Relaxed structures from a DFT study of an O vacancy near the interface of amorphous HfO2 on amorphous InGaZn4O7

They can include metastable forms and reference structures, such as a clean host or a free molecule. Learned potentials proposed many of the starting structures, and made any amorphous part.

A reaction's end (Ga11H2Hf40In11O156Zn44, charge +2), relaxed in r2SCAN:
264
Lattice="11 0 0 0 11 0 0 0 26.5684" pbc="T T T"
O 4.413 8.645 0.112
O 2.953 6.515 0.644
O 10.957 7.152 0.596
In 1.465 2.557 0.839
O 6.823 9.012 0.858
O 9.721 9.546 0.862
Zn 0.173 10.818 1.04
Zn 7.337 7.136 1.097
O 6.179 5.574 1.327
Zn 2.812 8.424 1.288
Zn 5.895 1.831 1.408
O 5.157 0.016 1.526
O 1.319 4.523 1.481
In 8.004 10.579 1.548
O 1.832 9.982 1.612
Zn 4.402 6.016 1.896
O 10.851 1.615 2.029
Zn 3.323 0.084 2.174
Zn 10.133 8.007 2.157
O 7.786 1.485 2.332
Zn 5.579 9.213 2.396
O 2.613 1.889 2.496
O 5.383 3.272 2.596
O 8.878 4.154 2.731
Zn 6.91 4.39 2.7
O 4.293 7.872 2.749
Ga 9.295 2.392 2.779
O 8.423 7.29 2.807
Zn 1.495 5.246 3.199
O 7.056 9.983 3.558
Zn 0.986 1.846 3.706
In 3.722 3.25 3.739
O 3.45 5.518 3.663
O 0.121 6.45 3.852
O 10.29 9.182 3.875
O 3.979 10.535 4.029
In 8.992 5.74 4.149
Zn 5.774 0.238 4.35
Ga 3.803 7.231 4.392
Zn 8.182 8.7 4.436
O 9.961 1.886 4.526
O 1.712 3.563 4.451
O 7.019 4.914 4.653
Zn 10.119 10.947 4.675
Ga 0.391 7.994 4.801
O 2.227 8.272 4.776
O 4.988 2.046 5.022
O 1.258 0.277 5.098
Ga 2.737 10.04 5.205
Zn 6.312 3.359 5.448
O 8.25 7.23 5.708
Zn 0.816 4.586 5.814
O 4.971 7.386 5.782
O 9.879 4.933 5.933
Zn 9.467 3.008 6.125
Zn 6.427 6.113 6.124
O 8.864 10.402 6.064
H 10.971 8.175 6.358
O 5.985 10.84 6.365
Ga 1.135 1.341 6.635
O 7.682 2.413 6.736
Zn 4.639 1.295 6.757
Zn 5.432 8.995 6.795
Ga 7.645 0.498 6.928
O 0.383 2.97 6.943
O 5.217 4.466 6.878
O 1.834 6.002 6.908
O 3.355 9.526 6.931
O 2.808 1.143 7.391
In 9.262 6.483 7.405
Zn 10.066 9.668 7.427
O 0.024 0.334 7.703
Zn 3.653 5.191 7.657
H 1.22 5.89 7.675
Zn 2.414 7.846 7.651
O 7.467 5.508 7.981
In 6.495 3.615 8.431
O 6.375 8.34 8.394
O 5.185 1.966 8.512
Ga 2.665 10.531 8.499
O 7.724 0.237 8.734
O 10.682 5.552 8.682
O 9.464 8.32 8.652
O 1.414 9.142 8.706
Zn 0.568 3.794 8.761
O 3.628 6.893 8.899
O 2.528 4.131 8.997
Zn 3.303 2.357 9.268
Ga 0.195 0.91 9.456
Zn 4.709 8.41 9.584
O 4.173 10.266 9.627
Zn 5.758 0.537 9.67
In 6.67 6.417 9.695
O 2.002 0.802 9.841
O 10.557 2.554 9.84
In 7.752 9.32 9.819
O 5.287 4.842 10.041
In 0.028 8.916 10.318
O 10.086 10.801 10.346
Zn 8.284 1.363 10.422
O 7.346 3.11 10.395
In 3.258 5.521 10.542
Ga 10.326 5.905 10.458
O 8.463 6.09 10.825
O 0.674 7.053 10.949
O 6.117 7.999 10.927
O 4.083 2.067 11.062
O 6.948 10.957 11.096
Zn 5.583 3.323 11.41
O 9.017 8.783 11.456
Zn 8.435 4.251 11.625
In 3.318 10.983 11.577
O 10.45 4.54 11.701
Zn 10.756 2.608 11.815
O 1.572 9.768 11.864
O 2.297 4.582 12.149
O 3.735 6.943 12.059
Zn 2.084 7.957 12.211
Zn 9.412 10.579 12.233
O 9.084 1.559 12.291
Zn 2.753 2.648 12.434
Zn 8.317 7.356 12.555
O 4.733 9.751 12.577
Ga 5.175 7.955 12.671
O 1.026 1.792 12.966
Zn 6.394 10.78 12.959
Zn 0.557 5.422 13.108
O 5.143 4.002 13.183
O 6.581 6.991 13.427
O 3.708 0.93 13.478
O 8.187 4.077 13.534
Zn 3.488 5.063 13.69
Zn 1.024 10.854 13.718
O 6.542 1.61 13.777
O 1.391 7.098 13.77
Ga 8.283 2.251 13.877
O 9.581 6.622 13.861
O 10.214 9.939 13.859
Zn 6.5 5.058 13.991
O 7.202 9.562 14.259
O 2.953 3.176 14.423
Zn 10.745 8.096 14.361
O 10.924 4.232 14.627
Zn 4.082 10.255 14.622
Hf 4.815 2.222 14.706
O 4.545 8.185 14.679
O 2.189 9.691 14.844
Hf 1.133 2.667 15.007
O 9.345 1.501 15.179
Hf 9.288 5.235 15.357
Hf 2.582 7.7 15.426
Hf 8.764 10.303 15.378
O 3.106 5.745 15.459
Hf 6.538 7.822 15.548
O 1.002 0.824 15.597
O 7.281 5.869 15.619
O 4.764 0.666 16.023
O 5.102 3.755 16.047
O 8.491 8.318 16.113
O 8.201 3.722 16.207
O 0.666 7.892 16.164
O 7.54 0.448 16.524
O 10.283 9.961 16.61
O 1.818 3.303 16.814
Hf 1.338 10.267 16.885
O 5.394 6.572 17.008
O 5.888 9.097 17.003
O 9.828 6.003 17.125
Hf 8.732 2.045 17.233
Hf 3.38 4.62 17.15
O 2.931 8.783 17.164
Hf 6.609 4.702 17.382
Hf 10.13 8.008 17.489
Hf 5.856 0.062 17.669
O 1.958 0.697 18.088
O 10.241 3.495 18.075
Hf 4.484 7.918 18.192
O 10.174 1.006 18.281
O 7.255 2.871 18.334
O 2.978 6.237 18.313
Hf 0.908 2.299 18.522
O 4.894 4.273 18.506
O 0.369 9.374 18.647
O 7.691 5.811 18.736
O 8.766 8.669 18.917
O 7.515 0.308 18.989
O 4.744 9.875 18.97
O 5.098 1.493 19.206
O 2.324 3.809 19.205
Hf 9.568 5.1 19.188
O 0.271 6.827 19.305
Hf 9.366 10.606 19.572
O 5.639 7.41 19.831
Hf 4.19 3.231 20.095
Hf 1.843 5.679 20.082
Hf 7.211 1.994 20.318
Hf 7.665 7.684 20.287
O 8.647 3.642 20.394
Hf 1.082 8.782 20.394
O 0.628 2.002 20.522
O 2.757 7.57 20.609
O 2.399 10.318 20.569
Hf 4.36 10.975 20.554
O 8.988 1.126 20.848
O 10.948 4.672 20.751
O 8.984 6.402 20.933
O 5.901 3.423 21.11
O 10.88 10.348 21.055
O 3.335 1.675 21.184
O 3.567 5 21.196
O 8.348 9.522 21.288
O 6.169 0.522 21.427
Hf 10.011 2.745 21.579
Hf 4.691 7.381 21.667
Hf 1.586 0.729 21.839
O 4.721 9.443 21.88
O 10.949 7.989 22.082
O 6.719 7.975 22.155
O 1.404 5.956 22.323
Hf 10.221 5.896 22.459
O 7.858 2.539 22.675
O 5.727 5.891 22.669
Hf 6.605 10.031 22.695
Hf 9.886 9.884 22.85
O 1.723 3.26 22.945
O 10.84 1.151 22.959
Hf 6.539 4.077 22.967
O 1.639 9.729 23.004
Hf 2.946 4.681 23.14
O 10.302 3.946 23.221
O 8.278 5.497 23.434
O 3.564 7.333 23.363
Hf 1.53 7.72 23.481
O 4.621 3.49 23.629
O 8.278 10.889 23.568
O 2.373 1.014 23.779
O 8.835 8.28 23.799
Hf 7.119 7.081 24.095
O 5.715 0.613 24.242
Hf 0.532 2.491 24.486
O 10.965 6.727 24.522
O 6.048 8.899 24.492
Hf 7.765 1.531 24.634
O 10.784 9.687 24.739
Hf 4.057 1.905 24.855
Zn 9.135 4.163 24.91
O 2.464 5.711 24.854
O 7.177 3.593 24.97
Hf 1.835 10.456 24.981
O 9.545 2.112 25.12
O 5.609 6.134 25.275
O 2.141 8.44 25.313
Hf 3.933 7.19 25.438
O 2.386 2.943 25.576
Hf 9.848 8.115 25.646
O 3.651 0.045 25.779
O 10.983 4.123 25.77
O 8.201 6.994 25.92
Hf 5.564 10.221 26.02
O 0.828 0.899 26.063
O 7.257 0.46 26.327
Zn 5.91 4.42 26.257
O 5.078 2.648 26.394
Hf 1.082 5.681 26.387

A reaction's end (Ga11H2Hf40In11O156Zn44, charge +2), relaxed in r2SCAN:
264
Lattice="11 0 0 0 11 0 0 0 26.5684" pbc="T T T"
O 4.363 8.604 0.156
O 10.954 7.027 0.397
O 2.968 6.458 0.672
O 9.713 9.401 0.828
In 1.429 2.427 0.874
O 6.749 8.993 0.942
Zn 7.242 7.122 1.044
Zn 0.117 10.695 1.15
O 6.15 5.544 1.325
Zn 5.888 1.767 1.433
Zn 2.922 8.34 1.42
O 1.325 4.415 1.485
In 8.033 10.499 1.597
O 5.072 10.961 1.556
Zn 9.976 7.632 1.912
Zn 4.431 6.05 2.006
O 10.825 1.541 2.081
O 1.651 9.632 2.131
O 7.805 1.443 2.341
Zn 3.323 0.041 2.373
O 2.588 1.818 2.543
O 5.424 3.236 2.607
Zn 5.571 9.16 2.562
O 8.908 4.187 2.734
Zn 6.931 4.406 2.718
Ga 9.282 2.407 2.793
O 8.348 7.26 2.778
O 4.228 7.855 2.932
Zn 1.502 5.308 3.149
O 0.283 6.836 3.341
Ga 0.834 8.615 3.564
O 7.065 9.995 3.596
In 3.729 3.263 3.722
O 3.474 5.491 3.664
Zn 0.957 1.968 3.76
O 10.231 9.472 3.825
O 4.047 10.612 4.147
In 9.03 5.835 4.153
Zn 5.855 0.316 4.388
O 1.72 3.66 4.419
Zn 8.342 8.879 4.542
O 9.988 2.039 4.555
O 7.097 4.977 4.657
Ga 3.633 7.127 4.657
Zn 10.186 0.116 4.786
O 2.184 8.463 4.801
O 5.03 2.118 5.043
O 1.325 0.41 5.157
Ga 2.791 10.145 5.329
Zn 6.345 3.444 5.461
O 8.323 7.325 5.7
O 10.11 5.143 5.839
O 5.059 7.47 5.776
Zn 1.106 4.821 5.91
O 8.837 10.553 6.046
Zn 9.592 3.227 6.106
Zn 6.495 6.207 6.113
H 0.278 7.789 6.135
O 2.428 6.21 6.351
O 6.031 10.939 6.415
Ga 1.205 1.48 6.685
H 0.103 8.209 6.734
Zn 4.676 1.37 6.777
O 7.787 2.568 6.754
Zn 5.47 9.07 6.786
Ga 7.646 0.682 6.946
O 0.491 3.137 6.92
O 5.336 4.519 6.883
O 3.427 9.577 6.99
In 9.338 6.609 7.395
O 2.868 1.212 7.454
Zn 3.726 5.291 7.519
Zn 2.384 7.766 7.607
Zn 9.742 10.103 7.717
O 0.145 0.438 7.767
O 7.542 5.62 7.969
In 6.587 3.707 8.428
O 6.402 8.424 8.404
O 5.31 2.024 8.498
Ga 2.69 10.539 8.526
O 9.492 8.438 8.643
O 8.153 0.242 8.667
Zn 0.646 3.963 8.735
O 10.628 5.615 8.711
O 1.506 9.108 8.728
O 2.617 4.206 8.904
O 3.667 6.93 8.911
Zn 3.347 2.43 9.221
Ga 0.298 1.023 9.52
Zn 4.699 8.459 9.552
In 6.704 6.5 9.676
O 4.179 10.303 9.683
O 10.687 2.678 9.842
In 7.682 9.401 9.842
O 2.089 0.846 9.894
Zn 5.539 0.783 9.938
O 5.367 4.9 10.049
In 0.039 8.94 10.256
Zn 8.33 1.404 10.36
O 7.413 3.157 10.383
O 10.237 10.867 10.401
In 3.322 5.54 10.491
Ga 10.3 5.947 10.476
O 8.448 6.154 10.866
O 6.084 8.047 10.932
O 6.927 0.058 11.021
O 4.209 2.088 11.001
O 0.628 7.102 10.988
Zn 5.649 3.415 11.404
O 8.972 8.879 11.444
Zn 8.441 4.305 11.638
In 3.27 10.953 11.605
O 10.44 4.594 11.732
Zn 10.784 2.674 11.818
O 1.563 9.75 11.896
O 2.33 4.562 12.071
O 3.738 6.903 12.119
Zn 2.076 7.933 12.189
Zn 9.49 10.634 12.221
O 9.102 1.601 12.251
Zn 2.806 2.653 12.406
Zn 8.313 7.436 12.558
O 4.743 9.78 12.604
Ga 5.167 7.972 12.672
Zn 6.421 10.796 12.92
O 1.05 1.817 12.951
Zn 0.576 5.438 13.1
O 5.156 4.026 13.175
O 3.703 0.982 13.43
O 6.579 7.016 13.428
O 8.189 4.098 13.542
Zn 3.495 5.126 13.626
O 6.546 1.624 13.738
Zn 1.025 10.874 13.722
Ga 8.286 2.265 13.836
O 1.394 7.096 13.772
O 9.559 6.659 13.865
O 10.223 9.956 13.858
Zn 6.503 5.087 13.989
O 7.204 9.577 14.227
Zn 10.752 8.112 14.336
O 2.972 3.219 14.407
O 10.936 4.249 14.619
Zn 4.099 10.278 14.618
Hf 4.826 2.253 14.677
O 4.541 8.198 14.682
O 2.205 9.719 14.846
Hf 1.159 2.693 14.985
O 9.322 1.506 15.149
Hf 9.29 5.252 15.338
O 3.122 5.762 15.434
Hf 2.587 7.715 15.418
Hf 8.753 10.321 15.354
Hf 6.531 7.827 15.538
O 0.992 0.852 15.584
O 7.282 5.882 15.62
O 4.769 0.682 15.986
O 5.12 3.765 16.029
O 0.661 7.927 16.144
O 8.475 8.339 16.103
O 8.207 3.743 16.205
O 7.535 0.455 16.52
O 10.265 9.986 16.595
O 1.831 3.319 16.807
Hf 1.322 10.275 16.862
O 5.389 6.571 17.001
O 5.872 9.104 16.985
Hf 3.392 4.634 17.118
O 9.825 6.014 17.112
Hf 8.733 2.058 17.201
O 2.917 8.781 17.167
Hf 6.611 4.699 17.372
Hf 10.111 8.019 17.458
Hf 5.848 0.063 17.652
O 1.945 0.703 18.066
O 10.241 3.503 18.055
Hf 4.475 7.916 18.183
O 10.153 1.018 18.276
O 7.244 2.842 18.311
O 2.978 6.229 18.3
Hf 0.904 2.307 18.507
O 4.891 4.257 18.491
O 0.342 9.38 18.618
O 7.686 5.798 18.727
O 8.757 8.647 18.906
O 7.485 0.268 18.988
O 4.744 9.867 18.959
O 5.09 1.482 19.201
O 2.314 3.793 19.219
Hf 9.561 5.096 19.177
O 0.277 6.825 19.295
Hf 9.353 10.593 19.535
O 5.635 7.4 19.821
Hf 4.186 3.22 20.081
Hf 1.836 5.666 20.071
Hf 7.192 1.963 20.296
Hf 7.656 7.678 20.288
O 8.627 3.614 20.374
Hf 1.072 8.765 20.35
O 0.617 1.991 20.507
O 2.384 10.315 20.507
Hf 4.344 10.956 20.543
O 2.752 7.568 20.596
O 10.933 4.654 20.729
O 8.962 1.091 20.841
O 8.962 6.384 20.935
O 10.868 10.338 21.021
O 5.891 3.382 21.121
O 3.322 1.658 21.181
O 3.602 5.024 21.158
O 8.325 9.498 21.267
O 6.147 0.5 21.435
Hf 9.987 2.715 21.556
Hf 4.679 7.344 21.645
Hf 1.57 0.698 21.802
O 4.675 9.42 21.883
O 10.948 7.983 22.018
O 6.678 7.968 22.162
O 1.413 5.936 22.276
Hf 10.224 5.87 22.448
O 7.868 2.503 22.701
O 5.729 5.846 22.657
Hf 6.534 10.024 22.732
Hf 9.829 9.854 22.778
O 10.832 1.141 22.924
O 1.693 9.706 22.935
O 1.764 3.305 22.977
Hf 6.545 4.026 22.982
Hf 3.013 4.713 23.116
O 10.308 3.905 23.2
O 3.552 7.223 23.346
Hf 1.527 7.709 23.409
O 8.261 5.439 23.451
O 8.243 10.838 23.578
O 4.621 3.454 23.654
O 8.815 8.217 23.72
O 2.303 1.02 23.782
Hf 7.083 7.042 24.067
O 5.7 0.569 24.262
Hf 0.545 2.488 24.435
O 10.957 6.688 24.379
O 5.998 8.853 24.531
O 10.783 9.637 24.641
Hf 7.774 1.478 24.671
Hf 4.031 1.869 24.869
Zn 9.122 4.109 24.891
O 2.502 5.623 24.88
Hf 1.821 10.406 24.925
O 7.172 3.531 25.004
O 9.574 2.029 25.115
O 5.589 6.091 25.27
O 2.141 8.404 25.259
Hf 3.908 7.145 25.455
Hf 9.85 8.059 25.53
O 2.329 2.849 25.625
O 10.952 4.075 25.736
O 3.623 10.98 25.753
O 8.165 7.02 25.896
Hf 5.534 10.178 26.076
O 0.874 0.684 26.216
Zn 5.877 4.371 26.273
O 7.241 0.406 26.372
O 5.047 2.59 26.411
Hf 1.131 5.541 26.389

A reaction's end (Ga11H2Hf40In11O156Zn44, charge +2), relaxed in r2SCAN:
264
Lattice="11 0 0 0 11 0 0 0 26.5684" pbc="T T T"
O 4.394 8.633 0.13
O 10.942 7.136 0.585
O 2.939 6.503 0.653
In 1.456 2.55 0.831
O 6.787 8.989 0.905
O 9.708 9.52 0.907
Zn 0.15 10.813 1.032
Zn 7.323 7.139 1.111
O 6.167 5.588 1.342
Zn 2.807 8.41 1.344
Zn 5.873 1.829 1.424
O 5.141 0.012 1.521
O 1.28 4.508 1.483
O 1.823 9.988 1.569
In 7.975 10.558 1.556
Zn 4.398 6.057 1.932
O 10.844 1.595 2.025
Zn 3.3 0.098 2.16
Zn 10.191 7.995 2.185
O 7.757 1.464 2.33
Zn 5.519 9.204 2.44
O 2.601 1.91 2.493
O 5.394 3.269 2.627
O 8.855 4.113 2.603
Ga 9.278 2.351 2.747
Zn 6.888 4.412 2.712
O 4.223 7.873 2.82
O 8.443 7.286 2.888
Zn 1.521 5.213 3.208
O 7.011 9.991 3.557
Zn 0.964 1.911 3.708
O 3.466 5.493 3.652
O 0.134 6.51 3.67
In 3.715 3.246 3.756
In 9.137 5.63 3.984
O 10.266 9.179 3.963
O 3.954 10.622 4.029
Zn 5.767 0.268 4.358
Zn 8.233 8.755 4.356
O 9.946 1.951 4.509
O 1.705 3.588 4.485
Ga 3.682 7.188 4.488
O 7.157 4.986 4.668
O 2.164 8.366 4.661
Zn 10.168 10.986 4.736
Ga 0.385 7.937 4.824
O 5.027 2.095 5.036
O 1.238 0.357 5.109
Ga 2.696 10.085 5.175
Zn 6.362 3.411 5.425
O 4.99 7.429 5.742
O 9.935 5.079 5.878
Zn 0.979 4.728 5.953
O 8.026 7.58 6.009
O 8.829 10.518 6.038
Zn 9.514 3.108 6.099
Zn 6.372 6.107 6.133
H 10.917 7.795 6.344
O 5.972 10.881 6.387
O 2.205 6.113 6.489
Ga 1.158 1.419 6.652
O 7.722 2.498 6.737
H 7.646 8.172 6.69
Zn 4.63 1.326 6.753
Zn 5.279 9.054 6.781
Ga 7.599 0.601 6.925
O 0.377 3.047 6.928
O 5.291 4.489 6.858
O 3.296 9.571 6.888
O 2.822 1.206 7.427
In 9.377 6.518 7.432
Zn 3.645 5.24 7.482
Zn 2.192 7.637 7.692
Zn 9.745 10.025 7.689
O 0.172 0.334 7.768
O 7.534 5.559 7.966
O 6.393 8.395 8.314
In 6.548 3.654 8.421
O 5.282 1.975 8.476
Ga 2.639 10.489 8.469
O 8.13 0.18 8.646
O 9.451 8.373 8.646
Zn 0.642 3.879 8.749
O 10.649 5.541 8.748
O 1.478 9.047 8.77
O 2.599 4.139 8.912
O 3.635 6.875 8.893
Zn 3.324 2.365 9.211
Ga 0.283 0.958 9.514
Zn 4.676 8.401 9.499
O 4.157 10.248 9.61
In 6.71 6.439 9.677
O 10.662 2.608 9.846
In 7.652 9.358 9.828
Zn 5.521 0.723 9.909
O 2.077 0.784 9.876
O 5.363 4.846 10.039
In -0.001 8.897 10.287
Zn 8.324 1.351 10.351
O 7.4 3.104 10.372
O 10.202 10.828 10.404
In 3.322 5.487 10.484
Ga 10.302 5.885 10.505
O 8.446 6.097 10.872
O 6.072 8.012 10.873
O 6.909 0.02 11.008
O 4.199 2.03 10.989
O 0.606 7.063 11.012
Zn 5.642 3.355 11.407
O 8.948 8.841 11.44
Zn 8.432 4.24 11.638
In 3.265 10.907 11.579
Zn 10.774 2.612 11.824
O 10.438 4.532 11.752
O 1.554 9.714 11.897
O 2.333 4.522 12.07
O 3.739 6.874 12.095
Zn 2.075 7.896 12.189
Zn 9.459 10.595 12.235
O 9.082 1.56 12.261
Zn 2.803 2.607 12.409
Zn 8.323 7.393 12.562
O 4.749 9.744 12.561
Ga 5.164 7.941 12.652
Zn 6.41 10.777 12.92
O 1.048 1.774 12.957
Zn 0.566 5.409 13.117
O 5.154 3.998 13.169
O 3.715 0.939 13.421
O 6.578 6.997 13.408
O 8.182 4.068 13.544
Zn 3.486 5.086 13.631
O 6.542 1.6 13.743
Zn 1.024 10.84 13.725
O 1.401 7.065 13.78
Ga 8.283 2.237 13.855
O 9.573 6.63 13.865
O 10.218 9.925 13.863
Zn 6.499 5.065 13.986
O 7.208 9.566 14.233
O 2.967 3.179 14.401
Zn 10.76 8.085 14.357
O 10.933 4.222 14.633
Zn 4.093 10.256 14.613
Hf 4.823 2.228 14.686
O 4.546 8.188 14.67
O 2.203 9.688 14.845
Hf 1.153 2.663 14.994
O 9.335 1.49 15.164
Hf 9.289 5.23 15.349
O 3.127 5.736 15.435
Hf 2.594 7.691 15.426
Hf 8.761 10.299 15.373
Hf 6.533 7.821 15.539
O 1.005 0.823 15.593
O 7.28 5.87 15.61
O 4.766 0.661 15.993
O 5.116 3.744 16.033
O 8.479 8.323 16.113
O 8.205 3.725 16.21
O 0.672 7.896 16.159
O 7.537 0.444 16.522
O 10.282 9.959 16.605
O 1.835 3.294 16.806
Hf 1.338 10.258 16.881
O 5.394 6.569 17.001
O 5.882 9.096 16.994
Hf 3.387 4.62 17.133
O 9.826 6.003 17.114
Hf 8.733 2.043 17.223
O 2.933 8.774 17.165
Hf 6.612 4.696 17.377
Hf 10.127 8.005 17.482
Hf 5.851 0.061 17.663
O 1.955 0.688 18.086
O 10.245 3.493 18.067
Hf 4.486 7.913 18.192
O 10.165 1.002 18.28
O 7.252 2.855 18.325
O 2.977 6.229 18.304
Hf 0.907 2.292 18.518
O 4.893 4.263 18.495
O 0.373 9.363 18.641
O 7.692 5.8 18.727
O 8.769 8.657 18.919
O 7.5 0.289 18.991
O 4.74 9.871 18.965
O 5.091 1.487 19.2
O 2.317 3.803 19.205
Hf 9.568 5.096 19.183
O 0.263 6.813 19.298
Hf 9.357 10.601 19.571
O 5.638 7.405 19.834
Hf 4.184 3.226 20.089
Hf 1.836 5.669 20.08
Hf 7.203 1.985 20.313
Hf 7.663 7.684 20.296
O 8.643 3.632 20.384
Hf 1.075 8.776 20.392
O 0.621 1.992 20.516
O 2.748 7.56 20.612
O 2.394 10.309 20.579
Hf 4.354 10.968 20.552
O 10.941 4.664 20.748
O 8.977 1.118 20.845
O 8.972 6.389 20.936
O 5.895 3.415 21.107
O 10.87 10.339 21.052
O 3.329 1.669 21.177
O 3.562 4.991 21.197
O 8.341 9.513 21.289
O 6.16 0.515 21.428
Hf 10.004 2.738 21.573
Hf 4.685 7.37 21.671
Hf 1.579 0.726 21.841
O 4.714 9.434 21.88
O 10.943 7.975 22.075
O 6.711 7.969 22.164
O 1.397 5.94 22.322
Hf 10.211 5.888 22.463
O 7.852 2.532 22.676
O 5.725 5.882 22.674
Hf 6.596 10.025 22.7
O 1.713 3.24 22.934
Hf 9.887 9.873 22.855
O 10.831 1.143 22.956
Hf 6.53 4.065 22.97
O 1.6 9.723 23.011
Hf 2.934 4.664 23.14
O 10.292 3.937 23.216
O 8.271 5.488 23.449
O 3.561 7.323 23.366
Hf 1.527 7.706 23.475
O 4.612 3.478 23.628
O 8.273 10.881 23.562
O 2.372 0.997 23.779
O 8.831 8.267 23.799
Hf 7.108 7.075 24.102
O 5.706 0.606 24.247
Hf 0.52 2.483 24.482
O 10.958 6.723 24.514
O 6.04 8.893 24.503
Hf 7.755 1.516 24.636
O 10.759 9.696 24.764
Hf 4.051 1.895 24.858
Zn 9.122 4.15 24.908
O 2.455 5.699 24.853
O 7.161 3.579 24.975
Hf 1.823 10.446 24.99
O 9.534 2.104 25.122
O 5.598 6.129 25.284
O 2.131 8.43 25.304
Hf 3.915 7.181 25.452
O 2.378 2.938 25.566
Hf 9.842 8.106 25.648
O 3.641 0.038 25.781
O 10.974 4.117 25.759
O 8.186 7.002 25.936
Hf 5.545 10.208 26.034
O 0.816 0.901 26.059
O 7.259 0.42 26.318
Zn 5.895 4.418 26.263
O 5.064 2.645 26.407
Hf 1.075 5.669 26.39
